Relaxed surfaces of NiTi2W3 (P4/mmm)

Miller indices refer to the conventional cell with roughly a = 3.2 Å, c = 9.3 Å. A slab's termination, or an adsorbate's site, needn't be the most stable one. Unless it was free, the lattice is the bulk crystal's, which may come from another functional.

A (001) slab (2 Ni, 4 Ti and 6 W atoms), relaxed in r2SCAN+rVV10 with the first 6 atoms held:
12
Lattice="3.1249 0 0 0 3.1249 0 0 0 31.6858" pbc="T T F"
W 1.562 1.562 11.968
W 0 0 13.552
Ti 1.562 1.562 15.121
Ni 0 0 16.565
Ti 1.562 1.562 18.009
W 0 0 19.578
Ni 0 0 7.596
Ti 1.562 1.562 8.776
W 0 0 10.389
W 1.562 1.562 21.152
W 0 0 22.767
Ti 1.562 1.562 24.268
